Cs2Au2Se3S (Amm2)

This crystal was derived from RbAuS2 (P4/mbm; itself a constructed crystal) by replacing 75% of the S by Se in an ordered pattern, then replacing Rb by Cs.

Structure relaxed by r2SCAN in our DFT code. Relaxed separately: the hybrid HSE06 (our DFT code) and PBEsol (our DFT code).

Computing times, on virtual CPUs of a shared AMD EPYC server
Method | k-points | One run
r2SCAN (our DFT code) | 5×5×11 | 2.8 min on 1 CPU
PBEsol (our DFT code) | 5×5×11 | 1.7 min on 1 CPU
r2SCAN+SOC (our DFT code) | 5×5×11 | 3.1 min on 8 CPUs
HLE17 (VASP) | 5×5×11 | not given
M11 (VASP) | 3×3×6 | not given
HSE06 (our DFT code) | 5×5×10 | 1.8 min on 8 CPUs
One run is the wall time to compute the 8-atom cell from scratch, at fixed geometry with those k-points, plus any analysis of its bands, orbitals and charges, which differs between methods.

The formation energy's elemental references include the S8 molecule.

Property | r2SCAN | HSE06 | PBEsol
Band gap (eV) | 1.07 | 1.82 | 0.79
Formation energy (eV/atom) | −0.730 | −0.653 | −0.606
Volume per atom (Å³) | 32.03 | 32.65 | 30.63
Bulk modulus (GPa) | n/a | n/a | 22
Harmonic-mean electron mass (m_e) | 0.599 | 0.544 | 0.552
Harmonic-mean hole mass (m_e) | 1.09 | 1.10 | 0.95

In r2SCAN the gap is indirect; the valence edge is mainly Se p; the conduction edge is mainly Se p, S p and Au d. M11 typically makes a semiconductor's gap 4.2 eV too wide. The hybrid M11 in the program VASP disagrees on the band gap, giving 5.81 eV. HLE17 in the program VASP disagrees on the harmonic-mean electron mass, giving 0.797 m_e.

At 0 K, r2SCAN finds no imaginary vibration at the zone centre.

The crystal is orthorhombic (Amm2). Its primitive cell in extended XYZ format, in Å:
8
Lattice="8.3058 -0.1197 0 -0.1197 8.3058 0 0 0 3.7149" pbc="T T T"
Se 1.148 5.286 1.857
Se 7.113 2.826 1.857
Se 2.98 1.113 1.857
S 5.105 7.175 1.857
Cs 8.082 8.096 0
Cs 4.183 4.197 0
Au -0.014 4.107 0
Au 4.148 -0.055 0